Relaxed structures from a DFT study of interstitial H at the 30° Shockley partial in Si (Fd-3m)

They can include metastable forms and reference structures, such as a clean host or a free molecule. Learned potentials proposed many of the starting structures, and made any amorphous part.

The defect in the perfect supercell (HSi576, charge +1), relaxed in r2SCAN:
577
Lattice="20.0042 -18.8602 0 20.0042 18.8602 0 0 0 15.3993" pbc="T T T"
Si 20.002 -16.503 0.003
Si 22.224 -15.718 0.003
Si 15.558 -13.359 0.003
Si 22.224 -13.361 0.002
Si 17.781 -12.574 0.003
Si 24.446 -12.574 0.004
Si 11.112 -10.217 0.003
Si 17.781 -10.218 0.002
Si 24.445 -10.217 0.002
Si 13.335 -9.433 0.003
Si 20.003 -9.431 0.003
Si 26.668 -9.428 0.006
Si 13.335 -7.076 0.003
Si 20.002 -7.074 0.003
Si 26.667 -7.069 0.003
Si 8.889 -6.292 0.003
Si 15.558 -6.292 0.003
Si 22.224 -6.286 0.003
Si 28.882 -6.26 0.021
Si 8.888 -3.936 0.004
Si 15.559 -3.935 0.004
Si 22.225 -3.929 0.003
Si 28.89 -3.908 0.008
Si 35.563 -3.924 0.004
Si 11.112 -3.154 0.004
Si 4.444 -3.147 0.003
Si 17.78 -3.147 0.003
Si 24.446 -3.141 0.004
Si 31.116 -3.133 0.006
Si 4.442 -0.79 0.003
Si 11.112 -0.798 0.006
Si 17.782 -0.79 0.003
Si 24.448 -0.784 0.003
Si 31.116 -0.777 0.004
Si 37.785 -0.784 0.003
Si -0.001 0 0.003
Si 6.665 -0.007 0.003
Si 13.338 -0.023 0.008
Si 20.003 -0.002 0.003
Si 26.669 0.004 0.004
Si 33.34 0.005 0.004
Si 13.346 2.33 0.021
Si 6.663 2.35 0.004
Si 20.004 2.355 0.003
Si 26.67 2.361 0.003
Si 33.339 2.361 0.003
Si 8.886 3.132 0.007
Si 15.561 3.138 0.003
Si 22.226 3.143 0.003
Si 28.893 3.146 0.003
Si 35.562 3.145 0.003
Si 8.884 5.489 0.011
Si 15.56 5.498 0.006
Si 22.226 5.5 0.003
Si 28.893 5.502 0.003
Si 11.1 6.284 0.011
Si 17.783 6.286 0.002
Si 24.448 6.287 0.003
Si 31.116 6.286 0.003
Si 11.124 8.645 0.011
Si 17.782 8.643 0.004
Si 24.447 8.643 0.002
Si 13.34 9.441 0.011
Si 20.004 9.43 0.002
Si 26.67 9.428 0.003
Si 13.338 11.798 0.007
Si 20.004 11.788 0.003
Si 26.67 11.785 0.003
Si 15.561 12.579 0.004
Si 22.226 12.572 0.003
Si 22.225 14.929 0.003
Si 17.782 15.719 0.003
Si 18.892 -15.717 1.928
Si 18.891 -13.36 1.927
Si 25.556 -13.363 1.928
Si 14.447 -12.574 1.928
Si 21.114 -12.574 1.927
Si 14.447 -10.218 1.927
Si 21.114 -10.217 1.927
Si 27.781 -10.218 1.928
Si 16.67 -9.433 1.927
Si 23.336 -9.43 1.928
Si 30.002 -9.428 1.93
Si 10 -7.076 1.928
Si 16.67 -7.077 1.927
Si 23.335 -7.072 1.928
Si 30.006 -7.068 1.929
Si 12.223 -6.293 1.928
Si 18.891 -6.289 1.928
Si 25.556 -6.285 1.929
Si 32.227 -6.28 1.93
Si 5.554 -3.932 1.928
Si 12.224 -3.936 1.929
Si 18.892 -3.932 1.928
Si 25.558 -3.927 1.928
Si 32.228 -3.922 1.928
Si 14.448 -3.154 1.93
Si 7.777 -3.149 1.928
Si 21.114 -3.144 1.928
Si 27.778 -3.132 1.933
Si 34.451 -3.139 1.928
Si 1.109 -0.787 1.928
Si 7.777 -0.792 1.928
Si 14.451 -0.798 1.933
Si 21.115 -0.787 1.928
Si 27.78 -0.777 1.93
Si 34.451 -0.782 1.928
Si 3.332 -0.003 1.928
Si 10 -0.008 1.928
Si 16.67 -0.004 1.928
Si 23.336 0.001 1.928
Si 30.004 0.005 1.929
Si 36.674 0.002 1.928
Si 10.001 2.349 1.93
Si 3.331 2.355 1.928
Si 16.672 2.354 1.929
Si 23.337 2.358 1.928
Si 30.005 2.362 1.928
Si 36.673 2.359 1.928
Si 5.553 3.139 1.928
Si 12.222 3.137 1.929
Si 18.893 3.141 1.928
Si 25.558 3.146 1.927
Si 32.228 3.145 1.928
Si 12.226 5.497 1.93
Si 18.892 5.499 1.928
Si 25.559 5.502 1.927
Si 32.228 5.502 1.928
Si 7.773 6.285 1.932
Si 14.447 6.287 1.928
Si 21.114 6.286 1.927
Si 27.782 6.287 1.928
Si 14.451 8.644 1.932
Si 21.114 8.643 1.927
Si 27.782 8.643 1.928
Si 16.672 9.433 1.928
Si 23.337 9.43 1.927
Si 30.005 9.427 1.928
Si 16.671 11.79 1.929
Si 23.337 11.786 1.928
Si 18.893 12.575 1.928
Si 25.559 12.571 1.928
Si 18.892 14.932 1.928
Si 21.115 15.716 1.928
Si 20.002 -16.504 3.852
Si 22.225 -15.718 3.852
Si 15.558 -13.359 3.852
Si 22.224 -13.361 3.852
Si 17.781 -12.575 3.852
Si 24.446 -12.575 3.852
Si 11.112 -10.217 3.852
Si 17.781 -10.218 3.852
Si 24.447 -10.217 3.852
Si 13.335 -9.433 3.852
Si 20.003 -9.431 3.852
Si 26.669 -9.429 3.852
Si 13.335 -7.077 3.852
Si 20.002 -7.074 3.852
Si 26.67 -7.071 3.852
Si 8.889 -6.291 3.852
Si 15.559 -6.294 3.852
Si 22.224 -6.286 3.852
Si 28.892 -6.283 3.852
Si 8.889 -3.934 3.852
Si 15.561 -3.939 3.852
Si 22.225 -3.929 3.852
Si 28.894 -3.924 3.852
Si 35.563 -3.926 3.852
Si 11.112 -3.15 3.852
Si 4.444 -3.146 3.852
Si 17.781 -3.147 3.852
Si 24.446 -3.142 3.852
Si 31.116 -3.138 3.852
Si 4.443 -0.789 3.852
Si 11.113 -0.793 3.852
Si 17.782 -0.789 3.852
Si 24.448 -0.784 3.852
Si 31.116 -0.781 3.852
Si 37.784 -0.785 3.852
Si -0.001 -0.001 3.852
Si 6.666 -0.005 3.852
Si 13.335 -0.007 3.852
Si 20.004 -0.002 3.852
Si 26.668 0.008 3.852
Si 33.339 0.003 3.852
Si 6.665 2.352 3.852
Si 13.337 2.352 3.852
Si 20.004 2.356 3.852
Si 26.669 2.363 3.852
Si 33.339 2.36 3.852
Si 8.887 3.138 3.852
Si 15.558 3.14 3.852
Si 22.226 3.143 3.852
Si 28.893 3.146 3.852
Si 35.562 3.144 3.852
Si 8.889 5.495 3.852
Si 15.559 5.498 3.852
Si 22.225 5.5 3.852
Si 28.893 5.503 3.852
Si 11.109 6.286 3.852
Si 17.781 6.287 3.852
Si 24.447 6.287 3.852
Si 31.116 6.287 3.852
Si 11.115 8.644 3.852
Si 17.782 8.644 3.852
Si 24.447 8.644 3.852
Si 13.335 9.434 3.852
Si 20.004 9.431 3.852
Si 26.67 9.429 3.852
Si 13.337 11.792 3.852
Si 20.003 11.788 3.852
Si 26.67 11.785 3.852
Si 15.559 12.577 3.852
Si 22.226 12.573 3.852
Si 22.225 14.93 3.852
Si 17.781 15.718 3.852
Si 18.892 -15.717 5.777
Si 18.891 -13.36 5.777
Si 25.556 -13.363 5.776
Si 14.447 -12.574 5.777
Si 21.114 -12.574 5.777
Si 14.447 -10.218 5.777
Si 21.114 -10.217 5.777
Si 27.782 -10.218 5.776
Si 16.67 -9.433 5.777
Si 23.336 -9.43 5.776
Si 30.002 -9.428 5.774
Si 10 -7.076 5.777
Si 16.67 -7.077 5.777
Si 23.335 -7.072 5.777
Si 30.006 -7.068 5.776
Si 12.223 -6.293 5.777
Si 18.891 -6.289 5.777
Si 25.556 -6.285 5.776
Si 32.227 -6.28 5.774
Si 5.554 -3.932 5.777
Si 12.224 -3.936 5.776
Si 18.892 -3.932 5.777
Si 25.558 -3.927 5.777
Si 32.228 -3.922 5.776
Si 14.448 -3.154 5.775
Si 7.778 -3.149 5.777
Si 21.114 -3.144 5.777
Si 27.778 -3.133 5.772
Si 34.451 -3.139 5.776
Si 1.109 -0.787 5.777
Si 7.777 -0.792 5.776
Si 14.451 -0.798 5.772
Si 21.115 -0.787 5.777
Si 27.78 -0.777 5.775
Si 34.451 -0.782 5.777
Si 3.332 -0.003 5.777
Si 10 -0.008 5.776
Si 16.67 -0.004 5.777
Si 23.336 0.001 5.777
Si 30.004 0.005 5.776
Si 36.674 0.002 5.777
Si 10.001 2.349 5.774
Si 3.331 2.355 5.777
Si 16.672 2.354 5.776
Si 23.337 2.358 5.777
Si 30.004 2.362 5.777
Si 36.673 2.359 5.777
Si 5.553 3.139 5.776
Si 12.222 3.137 5.775
Si 18.893 3.141 5.777
Si 25.558 3.146 5.778
Si 32.228 3.145 5.777
Si 12.226 5.497 5.774
Si 18.892 5.499 5.776
Si 25.559 5.502 5.777
Si 32.228 5.502 5.777
Si 7.773 6.285 5.773
Si 14.447 6.287 5.776
Si 21.114 6.286 5.777
Si 27.782 6.287 5.777
Si 14.451 8.644 5.773
Si 21.114 8.643 5.777
Si 27.782 8.643 5.777
Si 16.672 9.433 5.776
Si 23.337 9.43 5.777
Si 30.005 9.427 5.777
Si 16.671 11.79 5.776
Si 23.337 11.786 5.777
Si 18.893 12.575 5.777
Si 25.559 12.571 5.777
Si 18.892 14.932 5.777
Si 21.115 15.716 5.777
Si 20.002 -16.503 7.702
Si 22.224 -15.718 7.701
Si 15.558 -13.359 7.702
Si 22.224 -13.361 7.702
Si 17.781 -12.574 7.702
Si 24.446 -12.574 7.7
Si 11.112 -10.217 7.702
Si 17.781 -10.218 7.702
Si 24.445 -10.217 7.702
Si 13.335 -9.433 7.702
Si 20.003 -9.431 7.702
Si 26.668 -9.429 7.699
Si 13.335 -7.076 7.702
Si 20.002 -7.074 7.702
Si 26.667 -7.069 7.702
Si 8.889 -6.292 7.702
Si 15.558 -6.292 7.702
Si 22.224 -6.286 7.702
Si 28.882 -6.261 7.684
Si 8.888 -3.936 7.701
Si 15.559 -3.935 7.701
Si 22.225 -3.929 7.702
Si 28.89 -3.908 7.696
Si 35.563 -3.924 7.701
Si 11.112 -3.154 7.701
Si 4.444 -3.147 7.702
Si 17.78 -3.147 7.702
Si 24.446 -3.141 7.701
Si 31.116 -3.133 7.698
Si 4.442 -0.79 7.701
Si 11.112 -0.798 7.698
Si 17.782 -0.79 7.701
Si 24.448 -0.784 7.702
Si 31.116 -0.777 7.701
Si 37.785 -0.784 7.702
Si -0.001 0 7.702
Si 6.665 -0.007 7.701
Si 13.338 -0.023 7.696
Si 20.003 -0.002 7.702
Si 26.669 0.004 7.701
Si 33.34 0.005 7.701
Si 13.346 2.33 7.684
Si 6.663 2.35 7.7
Si 20.004 2.355 7.701
Si 26.67 2.361 7.702
Si 33.339 2.361 7.702
Si 8.886 3.132 7.698
Si 15.561 3.138 7.702
Si 22.226 3.143 7.702
Si 28.893 3.145 7.702
Si 35.562 3.145 7.702
Si 8.884 5.489 7.693
Si 15.561 5.498 7.698
Si 22.226 5.5 7.702
Si 28.893 5.502 7.702
Si 11.1 6.284 7.693
Si 17.783 6.286 7.702
Si 24.448 6.287 7.702
Si 31.116 6.286 7.702
Si 11.125 8.645 7.693
Si 17.782 8.644 7.7
Si 24.447 8.643 7.702
Si 13.34 9.441 7.693
Si 20.004 9.43 7.702
Si 26.67 9.428 7.702
Si 13.338 11.798 7.698
Si 20.004 11.788 7.701
Si 26.67 11.785 7.702
Si 15.561 12.579 7.7
Si 22.226 12.572 7.702
Si 22.225 14.929 7.702
Si 17.782 15.719 7.701
Si 18.892 -15.716 9.627
Si 18.892 -13.36 9.627
Si 25.555 -13.362 9.627
Si 14.446 -12.574 9.627
Si 21.114 -12.574 9.627
Si 14.446 -10.217 9.627
Si 21.113 -10.217 9.627
Si 27.769 -10.215 9.633
Si 16.669 -9.432 9.627
Si 23.334 -9.428 9.626
Si 29.969 -9.371 9.566
Si 10 -7.076 9.627
Si 16.669 -7.076 9.627
Si 23.334 -7.071 9.627
Si 29.997 -7.016 9.613
Si 12.223 -6.292 9.627
Si 18.891 -6.289 9.627
Si 25.555 -6.281 9.625
Si 32.232 -6.267 9.619
Si 5.553 -3.935 9.627
Si 12.224 -3.936 9.626
Si 18.892 -3.931 9.627
Si 25.558 -3.924 9.626
Si 32.23 -3.911 9.624
Si 7.776 -3.153 9.626
Si 14.447 -3.153 9.627
Si 21.114 -3.144 9.627
Si 27.778 -3.134 9.625
Si 34.455 -3.134 9.625
Si 1.109 -0.787 9.626
Si 7.774 -0.797 9.625
Si 14.45 -0.797 9.625
Si 21.115 -0.787 9.627
Si 27.781 -0.778 9.627
Si 34.452 -0.778 9.626
Si 3.332 -0.003 9.626
Si 9.999 -0.02 9.624
Si 16.671 -0.007 9.626
Si 23.336 0.001 9.627
Si 30.004 0.005 9.627
Si 36.675 0.004 9.627
Si 9.996 2.336 9.619
Si 3.329 2.355 9.626
Si 16.673 2.351 9.625
Si 23.337 2.358 9.627
Si 30.005 2.362 9.627
Si 36.674 2.36 9.627
Si 5.553 3.138 9.625
Si 12.232 3.085 9.612
Si 18.894 3.14 9.627
Si 25.559 3.145 9.627
Si 32.228 3.145 9.627
Si 12.259 5.44 9.566
Si 18.894 5.497 9.626
Si 25.559 5.502 9.627
Si 32.228 5.502 9.627
Si 7.776 6.284 9.612
Si 14.46 6.284 9.633
Si 21.116 6.286 9.627
Si 27.782 6.287 9.627
Si 14.448 8.645 9.612
Si 21.114 8.643 9.627
Si 27.782 8.643 9.627
Si 16.674 9.431 9.627
Si 23.337 9.429 9.627
Si 30.005 9.427 9.627
Si 16.671 11.791 9.625
Si 23.336 11.785 9.627
Si 18.894 12.574 9.626
Si 25.559 12.569 9.627
Si 18.892 14.932 9.626
Si 21.115 15.716 9.626
Si 20.003 -16.501 11.552
Si 22.226 -15.717 11.552
Si 15.558 -13.359 11.552
Si 22.224 -13.36 11.552
Si 17.781 -12.574 11.552
Si 24.447 -12.573 11.552
Si 11.112 -10.217 11.552
Si 17.78 -10.217 11.552
Si 24.441 -10.216 11.552
Si 13.335 -9.433 11.552
Si 20.002 -9.431 11.552
Si 26.66 -9.42 11.552
Si 13.335 -7.076 11.552
Si 20.002 -7.073 11.552
Si 26.665 -7.063 11.552
Si 8.889 -6.292 11.552
Si 15.558 -6.292 11.552
Si 22.224 -6.286 11.552
Si 28.884 -6.267 11.552
Si 8.888 -3.936 11.552
Si 15.559 -3.936 11.552
Si 22.225 -3.929 11.552
Si 28.891 -3.911 11.552
Si 35.569 -3.909 11.552
Si 4.441 -3.152 11.552
Si 11.112 -3.153 11.552
Si 17.781 -3.147 11.552
Si 24.446 -3.141 11.552
Si 31.116 -3.134 11.552
Si 4.436 -0.797 11.552
Si 11.112 -0.797 11.552
Si 17.782 -0.79 11.552
Si 24.448 -0.784 11.552
Si 31.116 -0.778 11.552
Si 37.788 -0.779 11.552
Si 0.002 0.003 11.552
Si 6.659 -0.022 11.552
Si 13.338 -0.019 11.552
Si 20.003 -0.002 11.552
Si 26.669 0.005 11.552
Si 33.34 0.005 11.552
Si 6.644 2.331 11.552
Si 13.345 2.336 11.552
Si 20.004 2.355 11.552
Si 26.67 2.361 11.552
Si 33.339 2.361 11.552
Si 8.871 3.085 11.552
Si 15.563 3.132 11.552
Si 22.226 3.143 11.552
Si 28.893 3.145 11.552
Si 35.562 3.145 11.552
Si 8.819 5.439 11.552
Si 15.568 5.489 11.552
Si 22.226 5.5 11.552
Si 28.893 5.502 11.552
Si 11.112 5.879 11.552
Si 17.787 6.285 11.552
Si 24.448 6.286 11.552
Si 31.116 6.286 11.552
H 11.109 7.465 11.559
Si 17.781 8.642 11.552
Si 24.448 8.643 11.552
Si 11.112 9.05 11.552
Si 20.004 9.429 11.552
Si 26.671 9.428 11.552
Si 13.405 9.49 11.552
Si 13.352 11.844 11.552
Si 20.002 11.786 11.552
Si 26.67 11.785 11.552
Si 15.58 12.599 11.552
Si 22.225 12.57 11.552
Si 22.222 14.927 11.552
Si 17.788 15.726 11.552
Si 18.892 -15.716 13.477
Si 18.892 -13.36 13.477
Si 25.555 -13.362 13.477
Si 14.446 -12.574 13.477
Si 21.114 -12.574 13.477
Si 14.446 -10.217 13.477
Si 21.113 -10.217 13.477
Si 27.769 -10.215 13.471
Si 16.669 -9.432 13.477
Si 23.334 -9.428 13.478
Si 29.969 -9.37 13.538
Si 10 -7.076 13.477
Si 16.669 -7.076 13.477
Si 23.334 -7.071 13.477
Si 29.996 -7.016 13.492
Si 12.223 -6.292 13.477
Si 18.891 -6.289 13.477
Si 25.555 -6.281 13.479
Si 32.232 -6.267 13.485
Si 5.553 -3.935 13.477
Si 12.224 -3.936 13.477
Si 18.892 -3.931 13.477
Si 25.558 -3.924 13.477
Si 32.23 -3.911 13.479
Si 7.776 -3.153 13.478
Si 14.447 -3.153 13.477
Si 21.114 -3.144 13.477
Si 27.778 -3.133 13.479
Si 34.455 -3.134 13.479
Si 1.109 -0.787 13.477
Si 7.774 -0.797 13.478
Si 14.45 -0.797 13.479
Si 21.115 -0.787 13.477
Si 27.781 -0.777 13.477
Si 34.452 -0.778 13.478
Si 3.332 -0.003 13.478
Si 9.999 -0.02 13.479
Si 16.671 -0.007 13.477
Si 23.336 0.001 13.477
Si 30.004 0.005 13.477
Si 36.675 0.004 13.477
Si 9.996 2.336 13.485
Si 3.329 2.355 13.478
Si 16.673 2.35 13.479
Si 23.337 2.358 13.477
Si 30.005 2.362 13.477
Si 36.674 2.36 13.477
Si 5.553 3.138 13.479
Si 12.232 3.085 13.492
Si 18.893 3.14 13.477
Si 25.559 3.145 13.477
Si 32.228 3.145 13.477
Si 12.259 5.439 13.538
Si 18.894 5.497 13.478
Si 25.559 5.502 13.477
Si 32.228 5.502 13.477
Si 7.776 6.284 13.491
Si 14.46 6.284 13.471
Si 21.116 6.286 13.477
Si 27.782 6.287 13.477
Si 14.448 8.645 13.491
Si 21.114 8.643 13.477
Si 27.782 8.643 13.477
Si 16.674 9.431 13.477
Si 23.337 9.429 13.477
Si 30.005 9.427 13.477
Si 16.671 11.791 13.479
Si 23.336 11.785 13.477
Si 18.894 12.574 13.478
Si 25.559 12.569 13.477
Si 18.892 14.932 13.478
Si 21.115 15.716 13.477
